Relaxed structures: RbCeOSe

Biaxial strain was applied to RbCeOSe in the (001) plane. Positive strain is tensile. Indices refer to the conventional cell of the ordered crystal (Pmm2). The atoms and the rest of the lattice relaxed, so that the only stress is the imposed one.

RbCeOSe (Pmm2), +1.2% biaxial strain in the (001) plane, spin-polarized, relaxed in PBEsol:
{"group": "Pmm2", "cell": {"a": 4.001, "b": 5.483, "c": 5.587}, "sites": [["Ce", "1a", 0, 0, 0.9762], ["O", "1c", 0.5, 0, 0.8174], ["Rb", "1d", 0.5, 0.5, 0.6068], ["Se", "1b", 0, 0.5, 0.1296]]}

RbCeOSe (Pmm2), +2.4% biaxial strain in the (001) plane, spin-polarized, relaxed in PBEsol:
{"group": "Pmm2", "cell": {"a": 4.048, "b": 5.548, "c": 5.492}, "sites": [["Ce", "1a", 0, 0, 0.976], ["O", "1c", 0.5, 0, 0.8228], ["Rb", "1d", 0.5, 0.5, 0.6069], ["Se", "1b", 0, 0.5, 0.1243]]}

RbCeOSe (Pmm2), +3.6% biaxial strain in the (001) plane, spin-polarized, relaxed in PBEsol:
{"group": "Pmm2", "cell": {"a": 4.096, "b": 5.613, "c": 5.405}, "sites": [["Ce", "1a", 0, 0, 0.9758], ["O", "1c", 0.5, 0, 0.829], ["Rb", "1d", 0.5, 0.5, 0.6061], ["Se", "1b", 0, 0.5, 0.119]]}

RbCeOSe (Pmm2), +3.6% biaxial strain in the (001) plane, other dimensions held, spin-polarized, relaxed in PBEsol:
{"group": "Pmm2", "cell": {"a": 4.096, "b": 5.613, "c": 5.691}, "sites": [["Ce", "1a", 0, 0, 0.9755], ["O", "1c", 0.5, 0, 0.8327], ["Rb", "1d", 0.5, 0.5, 0.6038], ["Se", "1b", 0, 0.5, 0.1179]]}
